Relaxed point defects in MgB16N16 (P-6m2)

Each is one defect in a periodic cell, named by the atoms that it adds and removes. Nearby atoms may have rearranged, and its site needn't be the most stable one. Unless it was free, the lattice is the bulk crystal's, which may come from another functional.

One N vacancy (B32Mg2N31, net moment 1 μB), relaxed in r2SCAN:
65
Lattice="-10.0005 0 0 5.0003 -8.6607 0 0 0 15.0451" pbc="T T T"
Mg -4.01 -7.783 0.741
N -1.607 -7.266 3.148
N 3.613 -7.266 3.148
B -0.295 -6.555 3.142
B 2.302 -6.555 3.142
B -5.073 -6.53 3.063
B -2.92 -6.53 3.065
N -5.216 -5.088 3.143
N -2.777 -5.088 3.144
N 1.003 -7.259 3.152
N -0.263 -5.114 3.152
N 2.269 -5.114 3.152
B -6.485 -4.384 3.168
B -1.509 -4.384 3.168
B 1.003 -4.402 3.195
B -3.997 -4.328 3.156
N -6.495 -2.936 3.208
N -3.997 -2.897 3.185
N -1.499 -2.936 3.208
B -5.255 -2.19 3.206
B -2.739 -2.19 3.206
N -5.262 -0.747 3.209
N -2.732 -0.748 3.209
B -3.997 -0.038 3.176
N 1.003 -2.961 3.298
B -7.751 -2.228 3.305
B -0.243 -2.228 3.306
B -6.533 -0.046 3.277
B -1.461 -0.047 3.277
N -7.758 -0.784 3.461
N -0.236 -0.784 3.461
B -8.997 -0.152 3.911
Mg -4.003 -7.389 5.826
B -4.73 -7.946 11.831
B -2.23 -7.946 11.835
B 0.271 -7.946 11.844
B 2.771 -7.946 11.84
N -4.73 -6.502 11.831
N -2.229 -6.502 11.838
N 0.271 -6.502 11.844
N 2.771 -6.502 11.842
B -5.98 -5.781 11.839
B -3.48 -5.781 11.838
B -0.98 -5.781 11.843
B 1.521 -5.781 11.844
N -5.98 -4.337 11.844
N -3.48 -4.337 11.844
N -0.979 -4.337 11.845
N 1.521 -4.337 11.845
B -7.23 -3.615 11.844
B -4.73 -3.616 11.844
B -2.23 -3.615 11.845
B 0.271 -3.615 11.844
N -7.23 -2.172 11.841
N -4.73 -2.172 11.846
N -2.229 -2.172 11.845
N 0.271 -2.172 11.84
B -8.48 -1.45 11.836
B -5.98 -1.45 11.843
B -3.479 -1.45 11.845
B -0.979 -1.45 11.84
N -8.48 -0.007 11.824
N -5.98 -0.007 11.841
N -3.48 -0.007 11.844
N -0.98 -0.007 11.834
